Relaxed structures from a DFT study of RuF adsorbed on Ru(0001) precovered with 15.7 Si per nm²

They can include metastable forms and reference structures, such as a clean host or a free molecule. Learned potentials proposed many of the starting structures, and made any amorphous part.

A slab (FRu65Si16), relaxed in rev-vdW-DF2 with the first 32 atoms held:
82
Lattice="10.8425 0 0 -5.4212 9.3898 0 0 0 25" pbc="T T F"
Ru 0 1.565 6
Ru 2.711 1.565 6
Ru 5.421 1.565 6
Ru 8.132 1.565 6
Ru -1.355 3.912 6
Ru 1.355 3.912 6
Ru 4.066 3.912 6
Ru 6.777 3.912 6
Ru -2.711 6.26 6
Ru 0 6.26 6
Ru 2.711 6.26 6
Ru 5.421 6.26 6
Ru -4.066 8.607 6
Ru -1.355 8.607 6
Ru 1.355 8.607 6
Ru 4.066 8.607 6
Ru 1.355 0.783 8.138
Ru 4.066 0.783 8.138
Ru 6.777 0.783 8.138
Ru 9.487 0.783 8.138
Ru 0 3.13 8.138
Ru 2.711 3.13 8.138
Ru 5.421 3.13 8.138
Ru 8.132 3.13 8.138
Ru -1.355 5.477 8.138
Ru 1.355 5.477 8.138
Ru 4.066 5.477 8.138
Ru 6.777 5.477 8.138
Ru -2.711 7.825 8.138
Ru 0 7.825 8.138
Ru 2.711 7.825 8.138
Ru 5.421 7.825 8.138
Ru 0.003 1.559 10.246
Ru 2.717 1.561 10.243
Ru 8.138 1.561 10.235
Ru -1.346 3.907 10.227
Ru 1.362 3.913 10.246
Ru 4.072 3.912 10.249
Ru 6.777 3.905 10.229
Ru -2.704 6.263 10.229
Ru 0.006 6.257 10.235
Ru 5.426 6.257 10.233
Ru -4.063 8.602 10.249
Ru 5.428 1.56 10.251
Ru 2.716 6.268 10.269
Ru -1.348 8.604 10.251
Ru 1.37 8.599 10.27
Ru 4.062 8.598 10.269
Ru 1.355 0.786 12.383
Ru 4.063 0.784 12.394
Ru 6.784 0.811 12.398
Ru 9.483 0.813 12.4
Ru 0.002 3.129 12.397
Ru 2.707 3.128 12.383
Ru 5.42 3.132 12.422
Ru 8.136 3.144 12.359
Ru -1.366 5.467 12.359
Ru 1.327 5.466 12.4
Ru 4.089 5.466 12.396
Ru 6.79 5.47 12.364
Ru -2.713 7.825 12.422
Ru -0.021 7.804 12.398
Ru 5.442 7.81 12.396
Ru 2.711 7.824 12.523
Si 2.711 6.013 14.319
Si 1.153 8.724 14.311
Si 4.28 8.732 14.319
Si 0.02 1.588 14.421
Si 2.71 1.565 14.399
Si 5.416 1.585 14.41
Si 8.149 1.682 14.399
Si -1.337 3.902 14.408
Si 1.345 3.884 14.42
Si 4.068 3.882 14.414
Si 6.802 3.916 14.408
Si -2.7 6.237 14.408
Si -0.091 6.187 14.399
Si 5.52 6.203 14.384
Si -4.039 8.619 14.415
Si -1.375 8.603 14.41
Ru 2.715 7.824 15.687
F 2.718 7.822 17.57

A slab (FRu65Si16), relaxed in rev-vdW-DF2 with the first 32 atoms held:
82
Lattice="10.8425 0 0 -5.4212 9.3898 0 0 0 25" pbc="T T F"
Ru 0 1.565 6
Ru 2.711 1.565 6
Ru 5.421 1.565 6
Ru 8.132 1.565 6
Ru -1.355 3.912 6
Ru 1.355 3.912 6
Ru 4.066 3.912 6
Ru 6.777 3.912 6
Ru -2.711 6.26 6
Ru 0 6.26 6
Ru 2.711 6.26 6
Ru 5.421 6.26 6
Ru -4.066 8.607 6
Ru -1.355 8.607 6
Ru 1.355 8.607 6
Ru 4.066 8.607 6
Ru 1.355 0.783 8.138
Ru 4.066 0.783 8.138
Ru 6.777 0.783 8.138
Ru 9.487 0.783 8.138
Ru 0 3.13 8.138
Ru 2.711 3.13 8.138
Ru 5.421 3.13 8.138
Ru 8.132 3.13 8.138
Ru -1.355 5.477 8.138
Ru 1.355 5.477 8.138
Ru 4.066 5.477 8.138
Ru 6.777 5.477 8.138
Ru -2.711 7.825 8.138
Ru 0 7.825 8.138
Ru 2.711 7.825 8.138
Ru 5.421 7.825 8.138
Ru 0.009 1.56 10.224
Ru 2.712 1.561 10.227
Ru 8.12 1.561 10.249
Ru -1.357 3.925 10.249
Ru 1.361 3.912 10.225
Ru -4.062 8.608 10.227
Ru -1.349 8.604 10.226
Ru 4.069 8.602 10.225
Ru 5.443 1.56 10.253
Ru 4.077 3.926 10.254
Ru 6.78 3.91 10.252
Ru -2.696 6.244 10.253
Ru 5.415 6.244 10.254
Ru -0.003 6.253 10.255
Ru 2.727 6.251 10.258
Ru 1.36 8.613 10.255
Ru 1.353 0.784 12.392
Ru 4.051 0.788 12.36
Ru 9.502 0.792 12.35
Ru 0 3.112 12.35
Ru 2.706 3.112 12.364
Ru 5.414 3.122 12.418
Ru 8.143 3.124 12.415
Ru 1.351 5.441 12.384
Ru 6.78 5.488 12.418
Ru -2.723 7.835 12.359
Ru -0.032 7.843 12.391
Ru 2.739 7.846 12.385
Ru 5.434 7.838 12.364
Ru 6.777 0.777 12.504
Ru -1.35 5.481 12.506
Ru 4.06 5.481 12.535
Si 0.056 6.291 14.346
Si 2.646 6.291 14.337
Si 1.359 8.545 14.343
Si 0.028 1.547 14.419
Si 2.691 1.551 14.416
Si 5.366 1.555 14.434
Si 8.217 1.57 14.435
Si -1.314 3.837 14.435
Si 1.34 3.81 14.372
Si 4.035 3.83 14.431
Si 6.795 3.902 14.402
Si -2.731 6.312 14.434
Si 5.477 6.329 14.431
Si -4.063 8.632 14.417
Si -1.429 8.65 14.374
Si 4.145 8.67 14.372
Ru 1.367 7.043 16.055
F 1.444 7.044 17.968
